Relaxed point defects in La3GaO6 (Cmc21)

Each is one defect in a periodic cell, named by the atoms that it adds and removes. Nearby atoms may have rearranged, and its site needn't be the most stable one. Unless it was free, the lattice is the bulk crystal's, which may come from another functional.

One O vacancy (Ga6La18O35, charge +2), relaxed in r2SCAN:
59
Lattice="-4.7012 5.9138 -5.6849 -4.7012 -5.9138 -5.6849 -9.4024 0 5.6849" pbc="T T T"
O -10.761 0.142 -9.809
La -9.576 -1.387 -8.411
O -14.115 -0.576 -7.375
O -6.126 -3.059 -7.213
O -7.903 -0.124 -7.248
O -7.95 2.862 -7.189
O -10.928 -0.15 -6.962
La -4.858 -4.54 -5.773
La -9.403 1.257 -5.721
La -6.547 -1.26 -5.536
La -7.591 4.665 -5.472
La -12.252 -1.322 -5.445
Ga -9.385 -3.702 -5.24
Ga -4.694 2.348 -5.227
O -14.341 0.518 -4.551
O -4.614 0.61 -4.544
O -7.932 -2.861 -4.382
O -10.806 -2.88 -4.313
O -14.092 -2.549 -4.262
O -4.728 -2.502 -4.273
O -12.718 3.033 -4.313
O -6.175 3.061 -4.322
O -9.405 3.344 -4.264
O -10.9 0.13 -4.15
O -7.906 0.111 -4.224
La -9.396 -1.266 -2.853
La -2.903 1.27 -2.677
La -11.225 -4.63 -2.57
La -7.571 -4.636 -2.633
La -6.514 1.188 -2.642
La -12.218 1.273 -2.629
La -15.787 1.365 -2.538
Ga -4.699 -2.255 -2.429
Ga -14.092 -2.222 -2.442
Ga -9.338 3.62 -2.437
O -14.1 -0.493 -1.715
O -4.705 -0.525 -1.718
O -6.106 -3.096 -1.494
O -12.691 -3.044 -1.498
O -10.78 2.825 -1.476
O -7.913 2.825 -1.51
O -9.398 -3.395 -1.396
O -4.727 2.499 -1.39
O -14.108 2.565 -1.386
O -7.891 -0.179 -1.301
O -10.865 -0.136 -1.302
O -1.541 -0.082 -1.31
La -9.343 1.199 0.006
La -11.115 4.562 0.119
La -6.532 -1.31 0.241
La -12.277 -1.241 0.215
Ga -9.457 -3.656 0.439
O -4.636 0.488 1.16
O -10.868 -2.831 1.396
O -12.726 3.288 1.366
O -10.866 0.15 1.547
O -7.883 0.099 1.624
La -9.41 -1.214 2.869
O -7.938 -0.062 4.63

One O vacancy (Ga6La18O35, charge +1, atomic moments summing to 0.3 μB), loosely relaxed in r2SCAN:
59
Lattice="-4.7012 5.9138 -5.6849 -4.7012 -5.9138 -5.6849 -9.4024 0 5.6849" pbc="T T T"
O -10.836 0.137 -9.815
La -9.484 -1.309 -8.474
O -14.118 -0.55 -7.383
O -6.125 -3.072 -7.19
O -7.961 2.85 -7.182
O -7.907 -0.125 -7.098
O -10.91 -0.148 -6.975
La -4.794 -4.608 -5.74
La -9.403 1.249 -5.698
La -15.857 -1.304 -5.517
La -12.268 -1.293 -5.457
La -6.534 -1.253 -5.5
La -7.586 4.661 -5.468
Ga -9.39 -3.67 -5.251
Ga -14.118 2.263 -5.25
Ga -4.696 2.299 -5.247
O -14.173 0.525 -4.543
O -4.66 0.563 -4.546
O -7.951 -2.846 -4.356
O -10.815 -2.856 -4.325
O -14.099 -2.539 -4.256
O -4.718 -2.514 -4.266
O -12.687 3.062 -4.322
O -6.148 3.069 -4.331
O -9.401 3.362 -4.257
O -7.906 0.126 -4.178
O -10.893 0.131 -4.15
La -9.395 -1.252 -2.847
La -2.893 1.265 -2.663
La -11.225 -4.634 -2.597
La -7.58 -4.641 -2.634
La -6.527 1.232 -2.638
La -15.864 1.312 -2.574
La -12.249 1.262 -2.634
Ga -4.7 -2.264 -2.425
Ga -14.102 -2.238 -2.428
Ga -9.381 3.636 -2.426
O -14.112 -0.508 -1.707
O -4.704 -0.531 -1.713
O -12.686 -3.059 -1.498
O -6.117 -3.089 -1.492
O -10.817 2.84 -1.48
O -7.955 2.83 -1.501
O -9.396 -3.384 -1.401
O -14.11 2.539 -1.405
O -4.714 2.525 -1.404
O -7.898 -0.151 -1.291
O -10.877 -0.133 -1.298
O -1.525 -0.112 -1.31
La -9.377 1.23 0.008
La -12.271 -1.264 0.212
La -6.517 -1.286 0.231
O -4.672 0.513 1.145
O -12.695 3.179 1.346
O -10.837 -2.836 1.379
O -10.879 0.137 1.544
O -7.891 0.12 1.585
La -9.398 -1.23 2.861
O -7.924 -0.102 4.508

One La vacancy (Ga6La17O36, charge -3), loosely relaxed in r2SCAN:
59
Lattice="-4.7012 5.9138 -5.6849 -4.7012 -5.9138 -5.6849 -9.4024 0 5.6849" pbc="T T T"
O -10.875 0.169 -9.83
La -9.39 -1.23 -8.517
O -14.092 -0.529 -7.441
O -6.183 -3.066 -7.175
O -7.981 2.826 -7.123
O -10.905 -0.122 -7.002
O -7.944 -0.147 -6.946
La -9.408 1.218 -5.649
La -15.93 -1.264 -5.473
La -12.314 -1.243 -5.491
La -6.365 -1.204 -5.457
La -7.58 4.699 -5.461
Ga -9.38 -3.611 -5.28
Ga -14.048 2.25 -5.237
Ga -4.768 2.318 -5.217
O -14.047 0.461 -4.664
O -10.838 -2.851 -4.367
O -7.977 -2.795 -4.353
O -4.943 0.645 -4.441
O -14.132 -2.496 -4.304
O -12.565 3.007 -4.341
O -6.163 3.177 -4.291
O -4.943 -2.707 -4.162
O -10.932 0.109 -4.156
O -9.375 3.369 -4.243
O -17.312 0.143 -4.141
O -7.922 0.146 -4.12
La -9.426 -1.23 -2.811
La -7.53 -4.584 -2.673
La -2.873 1.181 -2.72
La -11.219 -4.65 -2.635
La -15.915 1.273 -2.627
La -6.534 1.27 -2.62
La -12.3 1.165 -2.515
Ga -14.155 -2.265 -2.445
Ga -4.691 -2.303 -2.407
Ga -9.425 3.639 -2.415
O -14.317 -0.49 -1.884
O -12.776 -3.243 -1.717
O -4.675 -0.564 -1.711
O -7.991 2.847 -1.5
O -10.869 2.876 -1.493
O -9.357 -3.391 -1.399
O -6.114 -3.097 -1.425
O -10.75 -0.003 -1.396
O -14.108 2.533 -1.352
O -4.724 2.535 -1.428
O -7.849 -0.182 -1.297
O -1.494 -0.158 -1.28
La -14.059 -4.593 -0.049
La -9.401 1.221 0.011
La -6.496 -1.299 0.225
O -4.634 0.552 1.095
O -12.7 3.08 1.359
O -10.651 -2.945 1.545
O -7.83 0.083 1.532
O -10.687 0.347 1.679
La -9.418 -1.252 2.799
O -7.876 -0.163 4.389

One La vacancy (Ga6La17O36, charge -2, atomic moments summing to 0.9 μB), loosely relaxed in r2SCAN:
59
Lattice="-4.7012 5.9138 -5.6849 -4.7012 -5.9138 -5.6849 -9.4024 0 5.6849" pbc="T T T"
O -10.877 0.166 -9.856
La -9.387 -1.209 -8.518
O -14.103 -0.528 -7.42
O -6.196 -3.062 -7.197
O -7.987 2.835 -7.123
O -10.905 -0.113 -6.97
O -7.944 -0.14 -6.941
La -9.399 1.224 -5.637
La -15.933 -1.269 -5.48
La -12.31 -1.221 -5.461
La -6.356 -1.205 -5.456
La -7.575 4.712 -5.496
Ga -9.385 -3.615 -5.28
Ga -14.027 2.24 -5.229
Ga -4.778 2.335 -5.228
O -14.02 0.46 -4.63
O -10.846 -2.848 -4.376
O -4.939 0.664 -4.446
O -8.005 -2.778 -4.331
O -14.138 -2.512 -4.3
O -12.559 3.011 -4.307
O -6.17 3.191 -4.305
O -4.956 -2.709 -4.164
O -9.349 3.391 -4.249
O -17.306 0.141 -4.149
O -7.926 0.133 -4.111
O -10.915 0.109 -4.037
La -9.389 -1.268 -2.793
La -7.513 -4.578 -2.677
La -2.925 1.195 -2.734
La -11.21 -4.647 -2.626
La -15.941 1.272 -2.626
La -6.535 1.277 -2.638
La -12.331 1.155 -2.463
Ga -14.154 -2.258 -2.439
Ga -4.697 -2.295 -2.413
Ga -9.41 3.653 -2.419
O -14.296 -0.483 -1.872
O -12.774 -3.243 -1.719
O -4.67 -0.547 -1.726
O -10.83 2.83 -1.502
O -7.967 2.867 -1.497
O -9.341 -3.395 -1.39
O -6.117 -3.076 -1.409
O -1.483 -0.119 -1.382
O -4.691 2.516 -1.439
O -14.107 2.552 -1.367
O -7.849 -0.163 -1.297
O -10.788 -0.084 -1.213
La -14.048 -4.581 -0.058
La -9.314 1.28 -0.004
La -6.49 -1.296 0.234
O -4.649 0.55 1.095
O -12.706 3.081 1.355
O -10.65 -2.96 1.532
O -7.871 0.094 1.539
O -10.82 0.216 1.454
La -9.415 -1.303 2.775
O -7.882 -0.183 4.371

One Ga vacancy (Ga5La18O36, charge -2, atomic moments summing to 0.8 μB), loosely relaxed in r2SCAN:
59
Lattice="-4.7012 5.9138 -5.6849 -4.7012 -5.9138 -5.6849 -9.4024 0 5.6849" pbc="T T T"
O -10.882 0.165 -9.832
La -9.379 -1.227 -8.548
O -14.104 -0.51 -7.437
O -6.148 -3.074 -7.286
O -10.885 -0.205 -7.009
O -7.905 -0.182 -7.004
O -7.774 2.694 -6.824
La -9.392 1.285 -5.741
La -15.908 -1.227 -5.459
La -12.272 -1.245 -5.489
La -7.579 4.579 -5.489
La -6.505 -1.292 -5.449
Ga -9.402 -3.622 -5.307
Ga -14.108 2.251 -5.25
Ga -4.692 2.265 -5.219
O -4.703 -2.549 -4.739
O -14.047 0.499 -4.607
O -4.703 0.539 -4.466
O -10.832 -2.847 -4.373
O -7.996 -2.853 -4.334
O -14.097 -2.518 -4.287
O -17.283 0.168 -4.158
O -12.743 3.069 -4.244
O -6.07 3.087 -4.244
O -9.419 3.378 -4.228
O -10.918 0.122 -4.129
O -7.901 0.14 -4.109
La -9.42 -1.234 -2.858
La -11.205 -4.673 -2.681
La -7.501 -4.585 -2.58
La -12.314 1.239 -2.619
La -6.565 1.295 -2.608
La -2.863 1.283 -2.629
La -16.004 1.349 -2.536
Ga -14.093 -2.254 -2.445
Ga -9.428 3.652 -2.411
O -14.086 -0.522 -1.722
O -12.63 -3.085 -1.622
O -10.845 2.843 -1.48
O -8.003 2.837 -1.486
O -9.46 -3.367 -1.396
O -14.068 2.526 -1.364
O -4.695 2.609 -1.434
O -4.727 -0.234 -1.331
O -1.52 -0.158 -1.328
O -10.898 -0.129 -1.306
O -7.939 -0.145 -1.307
O -6.351 -3.249 -1.167
La -14.109 -4.647 -0.02
La -9.425 1.235 0.005
La -6.552 -1.377 0.154
La -12.297 -1.33 0.223
O -4.742 0.51 0.974
O -12.634 3.078 1.329
O -10.837 -2.862 1.367
O -10.897 0.138 1.546
O -7.935 0.128 1.533
La -9.397 -1.242 2.843
O -7.871 -0.148 4.356

One interstitial O atom (Ga6La18O37, charge -2), loosely relaxed in r2SCAN:
61
Lattice="-4.7012 5.9138 -5.6849 -4.7012 -5.9138 -5.6849 -9.4024 0 5.6849" pbc="T T T"
O -10.907 0.132 -9.826
La -9.41 -1.279 -8.526
O -14.125 -0.527 -7.393
O -8.082 2.845 -7.234
O -6.112 -3.103 -7.144
O -10.942 -0.195 -7.021
O -7.93 -0.157 -6.988
La -9.474 1.269 -5.732
La -12.29 -1.298 -5.479
La -15.896 -1.246 -5.451
La -7.581 4.599 -5.506
Ga -9.481 -3.696 -5.299
La -6.537 -1.274 -5.342
Ga -14.072 2.262 -5.254
Ga -4.641 2.26 -5.256
O -14.093 0.523 -4.566
O -4.576 0.532 -4.561
O -8.049 -2.918 -4.421
O -6.085 3.041 -4.357
O -10.871 -2.857 -4.348
O -4.532 -2.654 -4.291
O -12.646 3.067 -4.329
O -9.436 3.427 -4.255
O -14.113 -2.522 -4.214
O -8.081 0.364 -4.19
O -17.298 0.115 -4.131
O -10.945 0.093 -4.144
O -6.45 -1.197 -3.046
La -9.287 -1.205 -2.859
La -6.513 1.148 -2.664
La -11.205 -4.654 -2.637
La -7.567 -4.632 -2.643
La -12.302 1.208 -2.628
La -2.861 1.219 -2.584
La -16.021 1.324 -2.589
Ga -4.903 -2.132 -2.474
Ga -14.109 -2.264 -2.376
Ga -9.421 3.641 -2.42
O -14.066 -0.528 -1.697
O -12.665 -3.094 -1.495
O -4.412 -0.485 -1.544
O -10.866 2.845 -1.494
O -8.007 2.839 -1.491
O -9.38 -3.367 -1.403
O -6.149 -3.18 -1.359
O -14.115 2.523 -1.407
O -4.739 2.518 -1.439
O -1.428 -0.173 -1.286
O -10.899 -0.144 -1.302
O -8.021 -0.045 -1.185
La -14.084 -4.678 0.007
La -9.45 1.267 0.027
La -12.275 -1.289 0.226
La -6.54 -1.256 0.178
O -4.808 0.512 1.157
O -10.781 -2.839 1.359
O -12.626 3.079 1.352
O -10.883 0.108 1.569
O -7.911 0.126 1.578
La -9.368 -1.256 2.855
O -7.867 -0.146 4.401

One interstitial O atom (Ga6La18O37, charge -1, atomic moments summing to 0.9 μB), loosely relaxed in r2SCAN:
61
Lattice="-4.7012 5.9138 -5.6849 -4.7012 -5.9138 -5.6849 -9.4024 0 5.6849" pbc="T T T"
O -10.912 0.107 -9.827
La -9.412 -1.265 -8.53
O -14.109 -0.511 -7.404
O -6.112 -3.106 -7.174
O -8.037 2.84 -7.226
O -7.926 -0.156 -6.984
O -10.92 -0.141 -7.002
La -4.696 -4.688 -5.674
La -9.439 1.269 -5.72
La -12.27 -1.275 -5.467
La -15.903 -1.247 -5.454
La -7.576 4.593 -5.506
La -6.529 -1.319 -5.431
Ga -9.474 -3.704 -5.294
Ga -14.072 2.263 -5.252
Ga -4.662 2.243 -5.249
O -14.075 0.525 -4.558
O -8.015 -2.959 -4.451
O -4.601 0.516 -4.539
O -10.848 -2.846 -4.334
O -4.604 -2.608 -4.283
O -6.109 3.027 -4.345
O -12.646 3.072 -4.33
O -9.419 3.398 -4.253
O -14.095 -2.51 -4.228
O -7.975 0.235 -4.195
O -17.304 0.122 -4.127
O -10.887 0.118 -4.137
O -6.658 -1.208 -3.03
La -9.304 -1.24 -2.823
La -7.588 -4.652 -2.664
La -11.222 -4.646 -2.623
La -12.28 1.231 -2.625
La -6.512 1.21 -2.61
La -2.873 1.231 -2.608
La -15.977 1.299 -2.602
Ga -4.822 -2.162 -2.472
Ga -14.095 -2.267 -2.392
Ga -9.405 3.657 -2.418
O -14.087 -0.537 -1.691
O -4.52 -0.505 -1.595
O -12.671 -3.093 -1.48
O -10.844 2.853 -1.494
O -7.976 2.871 -1.493
O -9.376 -3.366 -1.402
O -6.116 -3.119 -1.434
O -14.109 2.516 -1.4
O -4.743 2.518 -1.438
O -1.458 -0.165 -1.291
O -10.904 -0.149 -1.301
O -8.017 -0.006 -1.166
La -9.454 1.278 0.04
La -12.273 -1.281 0.226
La -6.545 -1.23 0.209
O -4.812 0.493 1.144
O -10.793 -2.848 1.358
O -12.646 3.08 1.353
O -10.89 0.111 1.571
O -7.918 0.134 1.596
La -9.38 -1.259 2.856
O -7.889 -0.144 4.41

One interstitial La atom (Ga6La19O36, charge +3), relaxed in r2SCAN:
61
Lattice="-4.7012 5.9138 -5.6849 -4.7012 -5.9138 -5.6849 -9.4024 0 5.6849" pbc="T T T"
O -11.131 0.172 -9.885
La -9.44 -1.221 -8.411
O -14.006 -0.452 -7.413
O -7.993 2.695 -7.293
O -6.246 -3.144 -7.045
O -7.924 -0.172 -6.934
O -10.895 -0.081 -6.929
La -7.079 3.999 -5.667
La -9.385 1.245 -5.632
La -15.856 -1.274 -5.544
La -6.483 -1.199 -5.415
La -12.404 -1.072 -5.386
Ga -4.565 2.129 -5.285
Ga -14.082 2.299 -5.222
Ga -9.882 -3.208 -5.122
O -4.453 0.438 -4.558
O -14.083 0.539 -4.546
O -8.148 -2.815 -4.376
O -12.628 3.077 -4.316
O -9.095 3.53 -4.308
O -14.255 -2.615 -4.151
O -4.727 -2.52 -4.223
O -17.34 0.027 -4.112
O -7.824 0.22 -4.079
O -10.882 0.271 -4.103
O -5.845 2.917 -4.147
O -11.13 -2.547 -4.042
La -2.578 1.358 -3.106
La -9.367 -1.132 -2.745
La -15.876 1.138 -2.669
La -11.248 -4.601 -2.568
La -12.205 1.352 -2.573
La -6.409 1.226 -2.502
Ga -9.202 3.721 -2.453
La -7.592 -4.553 -2.43
Ga -4.677 -2.227 -2.399
Ga -14.197 -2.299 -2.338
O -14.189 -0.57 -1.651
O -4.512 -0.492 -1.598
O -10.702 2.918 -1.612
O -9.421 -3.305 -1.362
O -12.783 -3.119 -1.414
O -6.103 -2.989 -1.44
O -7.847 2.901 -1.423
O -1.435 -0.158 -1.324
O -10.864 -0.06 -1.284
O -14.31 2.593 -1.331
O -7.81 -0.132 -1.236
O -4.769 2.662 -1.245
La -3.148 1.092 -0.172
La -9.257 1.3 -0.013
La -13.923 -4.69 0.067
La -12.215 -1.35 0.167
La -6.415 -1.238 0.322
O -5.081 0.87 1.109
O -12.525 3.032 1.128
O -10.836 -2.894 1.382
O -10.723 0.047 1.447
O -7.873 0.154 1.586
La -9.301 -1.266 2.814
O -7.87 -0.142 4.411

One interstitial La atom (Ga6La19O36, charge +2, atomic moments summing to 0.7 μB), loosely relaxed in r2SCAN:
61
Lattice="-4.7012 5.9138 -5.6849 -4.7012 -5.9138 -5.6849 -9.4024 0 5.6849" pbc="T T T"
O -10.967 0.067 -9.85
La -9.407 -1.236 -8.443
O -14.002 -0.459 -7.429
O -7.987 2.698 -7.31
O -6.231 -3.131 -7.044
O -7.901 -0.152 -6.939
O -10.873 -0.11 -6.921
La -9.385 1.248 -5.654
La -7.092 4.044 -5.67
La -15.865 -1.303 -5.525
La -6.484 -1.181 -5.418
La -12.407 -1.051 -5.398
Ga -4.563 2.14 -5.266
Ga -9.915 -3.199 -5.176
O -4.503 0.421 -4.583
O -14.078 0.552 -4.548
O -8.211 -2.728 -4.363
O -12.63 3.089 -4.315
O -9.119 3.535 -4.304
O -14.215 -2.584 -4.17
O -4.744 -2.541 -4.233
O -5.877 2.899 -4.153
O -11.142 -2.536 -4.062
O -17.28 0.039 -4.121
O -7.832 0.238 -4.079
O -10.879 0.287 -4.103
La -2.699 1.257 -2.982
La -9.37 -1.135 -2.761
La -15.855 1.151 -2.665
La -11.233 -4.595 -2.587
La -12.213 1.353 -2.581
La -7.583 -4.592 -2.461
La -6.418 1.228 -2.491
Ga -4.682 -2.233 -2.406
Ga -9.209 3.707 -2.45
Ga -14.199 -2.309 -2.348
O -14.174 -0.57 -1.669
O -4.523 -0.507 -1.613
O -10.706 2.906 -1.603
O -6.106 -3.003 -1.45
O -9.422 -3.308 -1.369
O -12.769 -3.12 -1.431
O -7.861 2.893 -1.41
O -1.41 -0.152 -1.309
O -10.885 -0.062 -1.284
O -14.268 2.6 -1.328
O -4.752 2.646 -1.278
O -7.838 -0.131 -1.23
La -3.06 1.171 -0.012
La -9.299 1.292 0.016
La -13.893 -4.713 0.056
La -12.224 -1.342 0.164
La -6.414 -1.223 0.305
Ga -9.374 -3.607 0.451
O -5.143 0.887 1.068
O -12.536 3.024 1.194
O -10.834 -2.888 1.373
O -10.756 0.038 1.463
O -7.891 0.158 1.586
La -9.314 -1.251 2.812
O -7.838 -0.148 4.399

One interstitial Ga atom (Ga7La18O36, charge +3), loosely relaxed in r2SCAN:
61
Lattice="-4.7012 5.9138 -5.6849 -4.7012 -5.9138 -5.6849 -9.4024 0 5.6849" pbc="T T T"
La -9.362 -1.215 -8.498
La -12.733 0.784 -7.934
O -6.112 -3.04 -7.108
O -7.918 2.916 -7.087
O -7.948 -0.04 -7.012
O -10.975 -0.257 -6.938
La -6.45 -1.004 -5.606
La -9.449 1.223 -5.642
La -15.898 -1.319 -5.469
La -7.552 4.71 -5.409
La -12.187 -1.473 -5.329
Ga -4.696 2.321 -5.252
Ga -9.274 -3.719 -5.248
Ga -14.135 2.246 -5.238
O -14.099 0.492 -4.601
O -4.76 0.57 -4.556
O -12.678 3.043 -4.363
O -10.651 -2.881 -4.296
O -7.813 -2.829 -4.346
O -6.075 3.228 -4.296
O -9.415 3.352 -4.278
O -14.079 -2.609 -4.224
O -4.752 -2.521 -4.166
O -17.316 0.129 -4.178
O -7.898 0.188 -4.171
O -10.862 0.072 -4.115
O -6.216 -5.321 -4.019
Ga -6.251 -3.509 -3.662
La -9.339 -1.261 -2.812
La -11.315 -4.619 -2.688
La -15.942 1.314 -2.688
La -12.311 1.205 -2.649
La -6.512 1.311 -2.616
La -2.83 1.323 -2.613
Ga -14.128 -2.257 -2.412
Ga -9.482 3.474 -2.432
Ga -4.518 -2.095 -2.303
O -6.122 -3.099 -1.829
O -14.123 -0.508 -1.739
O -9.614 5.207 -1.707
O -4.646 -0.428 -1.607
O -12.677 -3.071 -1.517
O -10.876 2.701 -1.475
O -8.003 2.812 -1.486
O -9.425 -3.433 -1.391
O -14.121 2.516 -1.408
O -4.647 2.558 -1.363
O -10.883 -0.218 -1.296
O -7.859 -0.152 -1.307
O -1.45 -0.141 -1.24
La -13.945 -4.713 -0.171
La -9.432 1.197 -0.011
La -6.564 -1.279 0.243
La -12.249 -1.248 0.191
O -4.611 0.501 1.227
O -10.876 -2.854 1.334
O -12.666 3.076 1.391
O -7.91 0.097 1.52
O -10.915 0.101 1.561
La -9.419 -1.31 2.847
O -7.882 -0.192 4.331

One interstitial Ga atom (Ga7La18O36, charge +1), loosely relaxed in r2SCAN:
61
Lattice="-4.7012 5.9138 -5.6849 -4.7012 -5.9138 -5.6849 -9.4024 0 5.6849" pbc="T T T"
O -10.9 0.17 -9.845
La -9.396 -1.205 -8.538
O -14.118 -0.515 -7.429
O -6.134 -3.062 -7.178
O -7.793 2.749 -7.106
O -7.922 -0.152 -6.999
O -10.959 -0.111 -7.025
La -9.451 1.255 -5.73
La -15.95 -1.276 -5.487
La -12.354 -1.223 -5.488
La -6.546 -1.241 -5.469
La -7.555 4.669 -5.484
Ga -9.485 -3.666 -5.323
Ga -4.661 2.292 -5.299
O -14.104 0.559 -4.588
O -4.719 0.572 -4.577
O -8.039 -2.873 -4.45
O -10.875 -2.825 -4.364
O -6.078 3.155 -4.392
O -4.479 -2.626 -4.274
O -14.127 -2.538 -4.263
O -12.643 3.084 -4.315
O -10.979 0.146 -4.181
O -8.096 0.291 -4.193
O -9.324 3.349 -4.205
O -17.306 0.134 -4.148
La -9.525 -1.238 -2.951
La -6.645 1.491 -2.805
La -7.642 -4.686 -2.699
La -15.85 1.193 -2.661
La -11.256 -4.591 -2.579
La -12.275 1.292 -2.619
La -2.895 1.29 -2.647
Ga -4.351 -2.395 -2.468
Ga -6.562 -1.38 -2.482
Ga -14.124 -2.258 -2.432
Ga -9.417 3.649 -2.384
O -4.59 -0.676 -1.688
O -14.102 -0.514 -1.738
O -12.671 -3.032 -1.512
O -6.031 -2.994 -1.524
O -4.789 2.481 -1.476
O -10.84 2.843 -1.483
O -8.015 2.828 -1.451
O -9.37 -3.347 -1.432
O -14.063 2.552 -1.438
O -7.709 -0.299 -1.267
O -10.828 -0.121 -1.328
O -1.512 -0.122 -1.319
La -14.101 -4.656 -0.015
La -9.373 1.235 0.015
La -12.263 -1.243 0.182
Ga -9.373 -3.607 0.408
La -6.434 -1.226 0.513
O -4.733 0.534 1.148
O -10.788 -2.804 1.344
O -12.664 3.091 1.35
O -10.901 0.165 1.518
O -7.922 0.169 1.58
La -9.446 -1.236 2.86
O -7.914 -0.119 4.383

One interstitial Ga atom (Ga7La18O36, charge +2, atomic moments summing to 0.8 μB), loosely relaxed in r2SCAN:
61
Lattice="-4.7012 5.9138 -5.6849 -4.7012 -5.9138 -5.6849 -9.4024 0 5.6849" pbc="T T T"
O -10.901 0.147 -9.843
La -9.368 -1.192 -8.544
O -14.111 -0.522 -7.435
O -6.133 -3.042 -7.192
O -7.807 2.768 -7.111
O -10.924 -0.122 -7.008
O -7.902 -0.14 -6.982
La -9.413 1.223 -5.694
La -15.949 -1.242 -5.493
La -12.339 -1.22 -5.471
La -6.519 -1.237 -5.501
La -7.554 4.664 -5.481
Ga -9.433 -3.638 -5.292
Ga -4.664 2.292 -5.303
O -14.1 0.557 -4.579
O -4.737 0.575 -4.573
O -10.853 -2.825 -4.358
O -7.992 -2.838 -4.362
O -6.085 3.156 -4.388
O -4.559 -2.591 -4.315
O -14.134 -2.542 -4.274
O -12.655 3.086 -4.313
O -10.951 0.156 -4.171
O -9.325 3.328 -4.204
O -17.312 0.165 -4.148
O -7.994 0.193 -4.137
La -9.568 -1.263 -2.916
La -6.605 1.54 -2.775
La -7.658 -4.722 -2.673
La -15.824 1.188 -2.665
La -2.885 1.332 -2.675
La -11.268 -4.567 -2.569
La -12.271 1.309 -2.62
Ga -4.354 -2.455 -2.517
Ga -14.117 -2.243 -2.446
Ga -6.567 -1.396 -2.427
Ga -9.414 3.637 -2.378
O -4.785 -0.709 -1.823
O -14.099 -0.507 -1.737
O -6.052 -3.046 -1.62
O -12.674 -3.017 -1.517
O -10.841 2.849 -1.47
O -9.386 -3.356 -1.425
O -4.746 2.498 -1.446
O -14.071 2.563 -1.438
O -8.008 2.822 -1.442
O -7.705 -0.372 -1.315
O -10.841 -0.104 -1.317
O -1.557 -0.117 -1.329
La -14.12 -4.655 -0.023
La -9.391 1.246 0.027
La -12.255 -1.235 0.182
Ga -9.39 -3.611 0.413
La -6.438 -1.236 0.551
O -4.687 0.53 1.108
O -12.667 3.109 1.332
O -10.808 -2.806 1.352
O -10.9 0.183 1.521
O -7.913 0.172 1.568
La -9.458 -1.239 2.859
O -7.934 -0.106 4.375

O in place of one La atom (Ga6La17O37, charge +1), loosely relaxed in r2SCAN:
60
Lattice="-4.7012 5.9138 -5.6849 -4.7012 -5.9138 -5.6849 -9.4024 0 5.6849" pbc="T T T"
O -10.875 0.162 -9.864
La -9.398 -1.216 -8.526
O -14.194 -0.591 -7.354
O -6.179 -3.036 -7.211
O -8.002 2.858 -7.128
O -10.884 -0.086 -6.952
O -7.915 -0.083 -6.966
La -9.39 1.272 -5.628
La -15.942 -1.301 -5.467
La -12.286 -1.194 -5.464
La -6.316 -1.189 -5.479
La -7.594 4.706 -5.486
Ga -9.414 -3.653 -5.285
Ga -14.044 2.263 -5.283
Ga -4.771 2.324 -5.231
O -14.013 0.521 -4.597
O -4.923 0.652 -4.452
O -10.87 -2.867 -4.395
O -8.029 -2.787 -4.349
O -14.107 -2.525 -4.304
O -12.64 3.029 -4.256
O -6.165 3.183 -4.311
O -17.308 0.123 -4.162
O -9.39 3.395 -4.24
O -4.993 -2.727 -4.135
O -7.9 0.109 -4.139
O -10.896 0.09 -3.944
La -9.317 -1.327 -2.9
La -7.472 -4.558 -2.684
La -6.543 1.286 -2.665
La -11.21 -4.667 -2.608
La -12.423 1.181 -2.573
La -16 1.293 -2.642
La -2.99 1.278 -2.632
Ga -4.719 -2.261 -2.395
Ga -14.124 -2.241 -2.443
Ga -9.444 3.613 -2.409
O -14.277 -0.454 -1.903
O -12.768 -3.243 -1.701
O -4.722 -0.514 -1.71
O -10.799 2.649 -1.488
O -7.97 2.874 -1.472
O -9.335 -3.393 -1.428
O -6.144 -3.04 -1.386
O -1.502 -0.084 -1.429
O -4.69 2.51 -1.441
O -14.113 2.565 -1.381
O -7.946 -0.119 -1.29
O -10.986 -0.405 -0.918
La -14.048 -4.577 -0.047
La -9.193 1.398 0.01
La -6.513 -1.277 0.236
O -11.501 -0.841 0.262
O -4.698 0.53 1.118
O -11.05 -0.024 1.282
O -10.746 -2.923 1.406
O -12.688 3.046 1.357
O -7.979 0.117 1.559
La -9.379 -1.323 2.891
O -7.904 -0.227 4.372

O in place of one La atom (Ga6La17O37, charge -1), loosely relaxed in r2SCAN:
60
Lattice="-4.7012 5.9138 -5.6849 -4.7012 -5.9138 -5.6849 -9.4024 0 5.6849" pbc="T T T"
O -10.873 0.162 -9.872
La -9.381 -1.211 -8.523
O -14.148 -0.56 -7.391
O -6.182 -3.058 -7.211
O -7.992 2.84 -7.129
O -10.896 -0.096 -6.968
O -7.941 -0.133 -6.951
La -9.383 1.24 -5.641
La -15.936 -1.285 -5.479
La -12.295 -1.19 -5.458
La -6.334 -1.202 -5.473
La -7.571 4.706 -5.51
Ga -9.407 -3.635 -5.284
Ga -14.022 2.249 -5.236
Ga -4.769 2.329 -5.229
O -13.972 0.478 -4.609
O -10.867 -2.867 -4.384
O -4.944 0.665 -4.436
O -8.032 -2.781 -4.333
O -14.122 -2.535 -4.304
O -12.557 3.014 -4.282
O -6.164 3.195 -4.317
O -9.352 3.397 -4.251
O -4.981 -2.727 -4.156
O -17.302 0.132 -4.169
O -7.913 0.114 -4.121
O -10.883 0.093 -3.979
La -9.334 -1.318 -2.846
La -7.492 -4.572 -2.686
La -2.96 1.246 -2.677
La -6.537 1.288 -2.665
La -11.207 -4.674 -2.616
La -15.96 1.281 -2.643
La -12.371 1.166 -2.503
Ga -14.132 -2.253 -2.44
Ga -4.704 -2.284 -2.413
Ga -9.417 3.636 -2.421
O -14.281 -0.477 -1.884
O -12.765 -3.258 -1.723
O -4.687 -0.535 -1.724
O -10.796 2.735 -1.491
O -7.961 2.875 -1.485
O -9.332 -3.409 -1.4
O -6.13 -3.056 -1.404
O -1.49 -0.108 -1.449
O -4.687 2.508 -1.442
O -14.098 2.557 -1.371
O -7.881 -0.135 -1.298
O -10.833 -0.248 -1.08
La -14.043 -4.585 -0.067
La -9.204 1.357 -0.006
O -11.722 -0.345 0.067
La -6.495 -1.296 0.235
O -4.667 0.535 1.1
O -10.99 0.127 1.238
O -12.694 3.066 1.357
O -10.639 -2.947 1.53
O -7.937 0.109 1.535
La -9.418 -1.339 2.798
O -7.886 -0.218 4.365
